Computed properties of Zr6Cr3IrPt2 (Cmmm)

Zr6Cr3IrPt2 was built from Zr2CrPt (P4/mmm; itself a constructed crystal) by replacing 33.3% of the Pt by Ir in an ordered pattern.

r2SCAN: meta-GGA DFT (our DFT code), gave the structure
HSE06: hybrid DFT (our DFT code), relaxed for itself
PBEsol: plane-wave DFT (our DFT code), relaxed for itself

Computing times, on virtual CPUs of a shared AMD EPYC server
Method | k-points | One run
r2SCAN (our DFT code) | 7×5×7 | 2.1 min on 2 CPUs
PBEsol (our DFT code) | 7×5×7 | 2.4 min on 1 CPU
MS1 (VASP) | 7×5×7 | not given
r2SCAN (our DFT code, second run) | 7×5×7 | 57 s on 2 CPUs
HSE06 (our DFT code) | 7×5×7 | 1.9 min on 16 CPUs
PBEsol+DMFT (w2dynamics) | 8×6×8 | not given
One run is the wall time to compute the 12-atom cell from scratch, at fixed geometry with those k-points, plus any analysis of its bands, orbitals and charges, which differs between methods. DMFT's k-points and times are for primitive cells, which can have fewer atoms, and one run covers its bands and all the iterations of its loop.

r2SCAN tends to overstate a metal's moments. HSE06 tends to make a metal's bands too wide and its moments too large, so a GGA is often nearer to measurement. The density of states is a broadened average over interpolated bands, and can be 20% or more from the value at the Fermi level itself. Bulk Zr6Cr3IrPt2 was computed with parallel spins. At its relaxed geometry under PBEsol, one antiparallel start ends within 15 meV per magnetic atom, so the true order is left open. That test may not hold for r2SCAN, which finds much larger moments.

data_Zr6Cr3IrPt2
_symmetry_space_group_name_H-M 'Cmmm'
_symmetry_Int_Tables_number 65
_cell_length_a 4.678
_cell_length_b 14.017
_cell_length_c 6.51
_cell_angle_alpha 90
_cell_angle_beta 90
_cell_angle_gamma 90
loop_
_atom_site_label
_atom_site_fract_x
_atom_site_fract_y
_atom_site_fract_z
Cr1 0 0.5 0
Cr2 0 0.1679 0
Zr1 0 0 0.2461
Zr2 0 0.3351 0.2459
Ir1 0 0.5 0.5
Pt1 0 0.1661 0.5

At 0 K, r2SCAN finds no imaginary vibration at the zone centre.

Property | Method and value
Formation energy (eV/atom) | r2SCAN gives −0.439, PBEsol gives −0.420
Spin moment per atom (μB) | r2SCAN gives 0.23, HSE06 gives 0.43, PBEsol gives 0.14
Volume per atom (Å³) | r2SCAN gives 17.79, PBEsol gives 17.03
Density of states within 0.4 eV of E_F (states/eV per atom) | r2SCAN gives 0.71, HSE06 gives 0.56, PBEsol gives 0.78

It has no band gap in r2SCAN, and the states at the Fermi level are mainly Zr d and Cr d. It has none in HSE06 either. Dynamical mean-field theory (PBEsol+DMFT in w2dynamics; U = 4.5 eV and J = 0.7 eV on Cr d) describes the paramagnet at 600 K. Such results depend on U and J. The paramagnet is a Fermi liquid. It has a mass enhancement of 1.6 and unscreened d moments of up to 0.9 μB.